Relaxed structures from a DFT study of an N vacancy near the interface of Si3N4 on the polar faces of GaN

They can include metastable forms and reference structures, such as a clean host or a free molecule. Learned potentials proposed many of the starting structures, and made any amorphous part.

A periodic cell (Ga150H42N291Si100, net moment 1 μB), relaxed in HSE06:
583
Lattice="11.0371 11.4701 0 -11.9201 11.4701 0 -0.2932 -0.2245 23.9293" pbc="T T T"
H -4.253 10.303 0.017
H 7.223 10.315 0.032
N -1.756 12.696 0.429
N 0.029 6.622 0.546
N 9.721 12.698 0.454
N -0.408 18.098 0.531
N -2.296 4.4 0.688
N -2.731 15.872 0.678
N 0.762 3.56 0.84
N 2.169 8.855 0.836
N -0.94 9.631 0.783
N -7.175 11.084 0.774
N 4.311 11.092 0.787
N -4.928 13.436 0.811
N 6.554 13.434 0.821
N -8.081 14.179 0.841
N 3.399 14.185 0.834
N 0.323 15.034 0.824
N -5.786 16.449 0.761
N 5.685 16.449 0.755
N 1.722 20.329 0.838
N -1.383 21.106 0.794
N 3.057 5.774 0.883
N -3.176 7.355 0.925
N -6.217 8.078 0.895
N 5.266 8.078 0.901
N -10.236 11.902 0.866
N 1.248 11.9 0.856
N 2.613 17.249 0.879
N -3.614 18.827 0.926
N -4.066 10.402 1.002
N 7.417 10.403 1.017
Ga -3.181 13.967 1.24
Ga -1.346 7.837 1.348
Ga -2.25 10.97 1.304
Ga 9.229 10.971 1.326
Ga -0.039 13.148 1.349
Ga 8.299 13.968 1.259
Ga -1.785 19.309 1.348
Ga 0.402 1.679 1.371
Ga -0.527 4.87 1.419
Ga 4.754 6.26 1.417
Ga 1.782 7.028 1.368
Ga 0.841 10.18 1.389
Ga -5.393 11.742 1.446
Ga -6.23 14.644 1.41
Ga 5.251 14.643 1.41
Ga -0.965 16.344 1.406
Ga 4.31 17.731 1.414
Ga 1.338 18.501 1.365
Ga 0.396 21.653 1.399
Ga 2.583 4.081 1.469
Ga -3.636 5.559 1.453
Ga -7.564 9.337 1.494
Ga 3.918 9.338 1.495
Ga 6.091 11.743 1.464
Ga -8.545 12.369 1.457
Ga 2.936 12.372 1.454
Ga 2.141 15.554 1.459
Ga -4.072 17.03 1.452
Ga -4.482 8.614 1.555
Ga 7 8.614 1.566
N 0.35 1.746 3.347
N -0.515 4.834 3.34
N -1.377 7.847 3.309
N -2.266 10.941 3.285
N 9.215 10.941 3.307
N -0.091 13.218 3.327
N -3.129 13.982 3.26
N 8.353 13.978 3.278
N -0.957 16.308 3.328
N -1.819 19.32 3.312
N 2.565 4.005 3.411
N -3.608 5.55 3.375
N 4.812 6.322 3.388
N 1.689 7.093 3.352
N -7.574 9.368 3.412
N 3.908 9.368 3.414
N 0.811 10.125 3.36
N -5.395 11.671 3.397
N 6.091 11.67 3.413
N -8.449 12.423 3.408
N 3.034 12.422 3.404
N -6.273 14.738 3.37
N 5.211 14.735 3.37
N 2.126 15.475 3.402
N -4.049 17.025 3.375
N 4.371 17.79 3.384
N 1.245 18.564 3.351
N 0.368 21.596 3.371
N -4.482 8.615 3.458
N 6.999 8.617 3.47
Ga 0.8 3.515 4.005
Ga -2.27 4.272 3.985
Ga 3.021 5.811 3.985
Ga -0.054 6.604 4.014
Ga -3.133 7.337 4.01
Ga 2.119 8.864 4.019
Ga -0.955 9.65 3.965
Ga -4.03 10.431 3.996
Ga 7.452 10.429 4.018
Ga -10.242 11.926 3.99
Ga 1.237 11.927 3.974
Ga -1.836 12.713 3.974
Ga 9.646 12.711 4
Ga -4.913 13.472 3.951
Ga 6.569 13.471 3.964
Ga -8.024 14.21 4.032
Ga 3.457 14.209 4.024
Ga 0.356 14.986 3.985
Ga -2.714 15.743 3.974
Ga -5.822 16.506 4.023
Ga 5.658 16.504 4.02
Ga 2.578 17.28 3.976
Ga -0.499 18.075 4.014
Ga -3.573 18.807 4.019
Ga 1.676 20.335 4.023
Ga -1.395 21.119 3.981
Ga -6.254 8.087 4.055
Ga 5.225 8.086 4.063
Ga -7.14 11.162 4.056
Ga 4.342 11.16 4.058
N -2.267 4.283 5.938
N -3.146 7.348 5.949
N -0.963 9.653 5.922
N -4.04 10.42 5.945
N 1.242 11.939 5.947
N -1.841 12.705 5.933
N -4.924 13.467 5.924
N 6.562 13.463 5.939
N 0.36 14.996 5.939
N -2.715 15.755 5.926
N 2.574 17.283 5.943
N -1.4 21.123 5.941
N -1.391 1.23 5.965
N 0.805 3.521 5.961
N -5.369 5.038 5.962
N 3.016 5.815 5.951
N -0.069 6.589 5.958
N -6.26 8.101 5.988
N 5.22 8.102 5.997
N -9.355 8.88 5.971
N 2.126 8.882 5.965
N 7.448 10.419 5.972
N -7.147 11.167 5.998
N 4.342 11.164 5.999
N -10.239 11.935 5.964
N -8.028 14.223 5.983
N 3.458 14.222 5.974
N -5.815 16.513 5.965
N -0.516 18.062 5.96
N -3.586 18.821 5.961
Ga 0.376 1.742 6.626
Ga -2.72 2.502 6.59
Ga 2.572 4.038 6.611
Ga -0.501 4.801 6.597
Ga -3.6 5.56 6.563
Ga 4.774 6.309 6.613
Ga 1.707 7.096 6.598
Ga -1.384 7.879 6.586
Ga -4.482 8.631 6.568
Ga 6.994 8.628 6.588
Ga -7.591 9.378 6.61
Ga 3.887 9.379 6.616
Ga -10.676 10.158 6.619
Ga 0.799 10.159 6.598
Ga -2.279 10.923 6.582
Ga 9.21 10.917 6.615
Ga -5.371 11.689 6.591
Ga 6.111 11.684 6.608
Ga -8.481 12.446 6.624
Ga 3.004 12.441 6.608
Ga -0.076 13.216 6.592
Ga -3.169 13.973 6.574
Ga -6.256 14.725 6.594
Ga 5.227 14.721 6.592
Ga 2.128 15.501 6.59
Ga -0.951 16.268 6.583
Ga -4.046 17.03 6.567
Ga 4.335 17.776 6.596
Ga 1.263 18.561 6.591
Ga -1.827 19.353 6.604
N -2.724 2.511 8.548
N -3.606 5.573 8.501
N -6.698 6.296 8.545
N 1.709 7.111 8.54
N -1.384 7.902 8.529
N -4.493 8.635 8.512
N 6.982 8.634 8.534
N -2.294 10.93 8.533
N -3.179 13.983 8.526
N -6.267 14.724 8.546
N 5.223 14.715 8.548
N 2.129 15.497 8.549
N -0.943 16.275 8.535
N -4.056 17.046 8.505
N 1.265 18.565 8.534
N 0.384 1.745 8.6
N 2.57 4.044 8.573
N -0.488 4.81 8.551
N 4.774 6.306 8.562
N -7.596 9.366 8.55
N 3.881 9.372 8.554
N -10.67 10.156 8.59
N 0.796 10.166 8.56
N 9.209 10.918 8.579
N -5.39 11.679 8.551
N 6.099 11.673 8.58
N 3.012 12.445 8.561
N -8.485 12.452 8.58
N -0.077 13.226 8.554
N -1.826 19.381 8.555
Ga -2.272 4.32 9.131
Ga -3.155 7.365 9.116
Ga -6.253 8.091 9.136
Ga -2.729 15.782 9.124
Ga -0.508 18.079 9.138
Ga -3.601 18.829 9.133
Ga -1.393 1.24 9.192
Ga -5.356 5.028 9.155
Ga 2.999 5.829 9.23
Ga -0.056 6.625 9.151
Ga 5.212 8.099 9.17
Ga -9.353 8.866 9.218
Ga 2.117 8.889 9.223
Ga -0.969 9.689 9.221
Ga -4.055 10.411 9.171
Ga 7.438 10.398 9.188
Ga 4.306 11.141 9.196
Ga -7.172 11.154 9.175
Ga 1.248 11.945 9.21
Ga -1.849 12.711 9.165
Ga -4.943 13.463 9.182
Ga 6.55 13.461 9.187
Ga -8.034 14.238 9.225
Ga 3.448 14.228 9.205
Ga 0.379 15 9.222
Ga -5.808 16.503 9.171
Ga 2.563 17.278 9.194
Ga 0.829 3.533 9.25
Ga -10.222 11.923 9.28
Ga -1.379 21.151 9.281
N -3.151 7.383 11.031
N -2.733 15.82 11.049
N -1.415 1.253 11.134
N -2.27 4.362 11.057
N -5.338 4.989 11.11
N -0.056 6.67 11.076
N -6.243 8.052 11.074
N 5.22 8.072 11.102
N -4.083 10.405 11.139
N -7.217 11.102 11.112
N 4.285 11.091 11.15
N -1.871 12.725 11.104
N -4.945 13.444 11.149
N -5.796 16.468 11.122
N 2.559 17.281 11.142
N -0.514 18.113 11.059
N -3.594 18.85 11.051
N 0.826 3.549 11.25
N 2.981 5.853 11.183
N -9.342 8.838 11.175
N 2.102 8.905 11.175
N -1.011 9.749 11.207
N 7.427 10.4 11.171
N 1.26 11.977 11.154
N 6.559 13.442 11.18
N -8.039 14.248 11.181
N 3.454 14.236 11.164
N 0.38 15.026 11.216
N -10.217 11.904 11.256
N -1.371 21.21 11.317
Ga -0.971 16.345 11.648
Ga -2.685 2.588 11.694
Ga -0.505 4.904 11.665
Ga -3.608 5.634 11.716
Ga -6.687 6.258 11.7
Ga 4.785 6.276 11.748
Ga -1.404 7.922 11.721
Ga -4.491 8.596 11.697
Ga 6.977 8.584 11.724
Ga -7.558 9.289 11.743
Ga -5.463 11.641 11.712
Ga 6.042 11.642 11.663
Ga -3.159 14.039 11.678
Ga -4.063 17.09 11.735
Ga -1.845 19.366 11.741
Ga 0.355 1.728 11.848
Ga -2.379 11.01 11.818
Ga 9.138 11.002 11.835
Ga 3.016 12.439 11.828
Ga -0.102 13.21 11.807
Ga -6.266 14.7 11.784
Ga 5.217 14.697 11.761
Ga 1.222 18.528 11.812
Ga 2.602 4.088 11.94
Ga 1.667 7.145 11.871
Ga 3.873 9.261 11.855
Ga 0.797 10.212 11.895
Ga -8.447 12.446 11.865
Ga 2.158 15.531 11.909
Ga -10.554 10.112 12.003
H -0.207 13 13.349
H 0.208 1.525 13.392
H 3.287 12.543 13.422
H -8.228 12.573 13.442
N -2.484 2.976 13.542
N -2.956 14.389 13.528
N -0.649 5.259 13.603
N -3.385 5.779 13.63
N -6.458 6.095 13.597
N 5.059 6.106 13.63
N -1.513 7.854 13.623
N -4.509 8.282 13.591
N 6.961 8.289 13.615
N -5.808 11.49 13.552
N 5.653 11.457 13.603
N -1.11 16.64 13.594
N -1.942 19.261 13.634
N -7.432 8.671 13.74
H 4.952 10.711 13.669
N -3.823 17.212 13.653
N 0.947 18.595 13.735
N 2.955 4.316 13.82
N 1.357 7.366 13.787
N 3.984 8.688 13.766
N 2.532 15.728 13.789
N -2.883 11.42 13.906
N 8.603 11.478 13.944
N -6.335 14.598 13.892
N 5.157 14.595 13.881
H 0.017 4.601 14.031
N -9.919 9.809 13.957
H -0.434 15.981 13.999
Si -2.288 4.603 14.079
Si -3.091 7.424 14.149
H -7.228 9.605 14.126
H -5.364 14.862 14.093
H 6.13 14.859 14.073
Si -2.749 16.001 14.084
Si -5.992 7.608 14.19
Si 5.405 7.681 14.203
Si -3.546 18.864 14.158
Si -0.23 6.922 14.287
Si -0.67 18.286 14.261
H -2.14 10.899 14.413
H 0.071 14.075 14.424
Si -7.352 16.142 14.378
Si 4.122 16.119 14.354
H 0.466 2.677 14.457
H 9.357 10.976 14.471
Si 1.93 19.8 14.478
Si 2.475 8.403 14.649
Si -4.508 11.156 14.61
Si -6.267 12.816 14.602
Si 7.025 11.175 14.688
Si 5.173 12.87 14.67
Si -3.032 13.141 14.682
Si 8.454 13.206 14.689
N 0.568 3.414 15.156
N 6.853 12.852 15.221
N 0.175 14.788 15.151
Si 2.191 3.922 15.288
Si 1.119 10.335 15.271
Si -10.576 10.597 15.253
N -4.609 12.821 15.281
Si 1.775 15.344 15.261
N 1.226 12.083 15.411
N -10.383 12.272 15.514
N -0.641 10.466 15.629
N -2.255 4.332 15.742
N -2.668 15.689 15.742
N -1.243 22.126 15.672
N -1.716 13.196 15.818
N 2.977 14.161 15.822
N -1.355 1.844 15.909
N -5.792 7.636 15.9
N 5.704 7.655 15.918
N -3.019 7.841 15.863
N -4.89 10.16 15.921
N -7.239 11.946 15.906
N 4.279 11.916 15.929
N -8.545 14.218 15.854
N -3.443 19.305 15.864
N -0.391 6.802 16.033
N 6.631 10.174 15.964
N -0.83 18.223 16.009
Si -0.429 12.13 16.142
N -7.214 16.309 16.111
N 4.264 16.282 16.084
Si -0.844 3.471 16.174
N -8.681 8.027 16.167
Si -1.246 14.826 16.158
Si -0.079 0.807 16.289
N 2.857 7.942 16.312
Si 2.622 12.593 16.263
Si -8.88 12.654 16.279
H -2.419 5.112 16.363
N 1.955 5.251 16.43
Si -4.447 8.574 16.438
H -2.826 16.458 16.379
N 1.519 16.691 16.385
Si 7.055 8.563 16.452
Si -1.681 7.581 16.911
Si -7.107 7.918 16.895
N -10.195 10.015 16.888
Si -6.199 10.859 16.914
Si -2.105 19.021 16.896
Si 4.441 7.9 16.977
Si 5.305 10.839 16.964
Si -7.383 14.815 16.995
Si 4.106 14.793 16.982
N 1.376 10.013 17.052
H -5.496 13.525 17.078
H 6.024 13.543 17.114
Si 0.057 17.18 17.138
Si 3.455 5.407 17.23
Si 0.501 5.762 17.169
Si 3.006 16.847 17.197
Si -0.29 10.138 17.305
Si -0.809 21.657 17.29
N -7.237 9.571 17.509
N -0.403 4.216 17.62
Si -8.97 9.154 17.59
N 4.298 9.555 17.584
N -0.825 15.635 17.591
Si 2.574 9.106 17.708
N -6.227 13.822 17.726
N 5.265 13.823 17.732
H -4.657 6.036 17.848
H -5.094 17.496 17.845
N -1.163 8.893 17.949
N -0.577 11.742 17.917
N -9.318 12.82 17.926
N 2.132 12.815 17.887
N -1.613 20.365 17.928
N -0.139 0.302 18.004
N -2.07 6.422 18.102
N -4.395 8.757 18.15
N -2.504 17.866 18.086
N 3.623 18.153 18.093
N 3.503 3.999 18.217
N 4.136 6.661 18.166
N 7.098 8.752 18.168
N -5.072 11.577 18.171
N 6.422 11.589 18.198
N 3.061 15.45 18.188
H -9.857 12.074 18.336
H 1.614 12.055 18.301
N 0.623 6.74 18.616
N 0.174 18.188 18.57
H -3.182 13.59 18.676
H 8.291 13.607 18.739
Si -3.539 5.979 18.805
Si -3.976 17.435 18.8
Si 7.381 10.347 18.896
Si -4.1 10.351 18.872
Si -9.235 14.19 18.945
Si 2.25 14.169 18.922
Si -1.843 15.335 19.024
N -1.811 2.199 19.126
Si -1.404 3.882 19.057
N -2.248 13.654 19.066
Si -6.014 12.733 19.152
Si 5.453 12.738 19.178
N -3.112 4.414 19.347
N -9.367 8.83 19.323
Si -1.525 12.132 19.346
N -3.55 15.869 19.342
Si -1.101 0.672 19.426
Si -0.899 6.506 19.387
N 2.172 8.793 19.421
Si -1.336 17.955 19.368
N -2.485 10.663 19.479
N 8.994 10.657 19.5
Si -1.358 9.285 19.64
Si -1.799 20.747 19.631
Si -4.967 8.114 19.715
Si 6.52 8.105 19.737
Si 3.844 17.735 19.816
Si 4.304 6.247 19.871
Si 1.17 18.715 19.92
N 1.312 3.012 19.975
Si 1.62 7.231 19.985
N -6.936 11.384 19.951
N 4.555 11.368 19.972
N 0.903 14.48 19.969
N -0.537 4.967 20.086
N -8.087 13.742 20.119
N 3.433 13.714 20.066
N -0.969 16.415 20.057
N -6.47 16.344 20.206
N 4.993 16.357 20.168
N -4.403 18.304 20.25
N 2.58 5.828 20.305
N -3.974 6.849 20.251
N -1.573 7.765 20.331
N -6.576 7.913 20.261
N 4.924 7.902 20.321
N -4.825 9.742 20.313
N 6.658 9.734 20.332
N 2.135 17.314 20.259
N -2.009 19.221 20.307
Si -4.358 4.035 20.444
N -5.506 13.922 20.371
N 5.977 13.937 20.379
Si -4.796 15.492 20.443
N -9.774 11.773 20.502
N 1.718 11.768 20.505
Si 1.135 4.636 20.626
N -0.01 9.877 20.586
Si -9.752 10.046 20.57
Si 1.738 10.039 20.608
Si 0.704 16.108 20.603
N -0.459 21.342 20.583
Si 4.466 14.816 20.748
Si -6.687 9.728 20.796
Si 4.801 9.713 20.83
Si -8.141 12.182 20.799
Si 3.349 12.174 20.805
Si -7.006 14.803 20.77
Si 0.702 13.05 21.045
N -0.478 0.918 21.146
Si 1.14 1.584 21.058
H -0.367 10.706 21.076
N -0.918 12.397 21.101
H -0.818 22.153 21.1
Si -2.782 7.36 21.474
H 0.157 8.203 21.516
Si -3.208 18.82 21.465
N 0.265 18.812 21.534
H -0.279 19.672 21.485
N 0.7 7.344 21.576
N -8.33 9.872 21.662
N 3.158 9.88 21.705
Si -4.208 10.079 21.912
Si 7.284 10.072 21.928
N -3.54 11.734 22.14
N -4.116 4.297 22.179
N 7.944 11.729 22.16
N -4.546 15.753 22.178
N 0.773 4.812 22.333
N -3.277 8.728 22.326
N 8.222 8.719 22.322
N 0.345 16.283 22.311
N -1.933 6.011 22.367
N -5.942 10.136 22.395
N 5.553 10.139 22.421
N -7.393 15.08 22.422
N 4.066 15.094 22.398
N -2.359 17.475 22.35
Si -1.662 1.243 22.513
N 1.679 2.287 22.544
N -1.357 3.017 22.53
H -4.34 12.282 22.47
H 7.139 12.27 22.49
N -7.845 12.393 22.474
N 3.649 12.405 22.476
Si -2.101 12.713 22.479
N 1.239 13.752 22.533
N -1.79 14.487 22.513
H -6 6.107 22.553
H 5.496 6.102 22.562
Si -0.596 17.688 22.634
Si -0.169 6.216 22.656
Si -2.509 4.383 22.843
Si -2.94 15.85 22.833
Si -6.126 16.176 22.939
Si 5.338 16.182 22.933
Si 0.38 3.335 23.049
Si -7.421 10.815 22.953
Si 4.073 10.827 22.97
Si -8.49 13.86 23.05
Si 2.987 13.865 23.045
Si -0.056 14.808 23.032
H 1.935 8.632 23.746
H -1.301 9.388 23.694
H 1.483 20.109 23.747
H -1.746 20.867 23.704
H -3.519 7.29 23.846
H -6.473 7.907 23.807
H 5.015 7.909 23.813
H -3.958 18.769 23.846
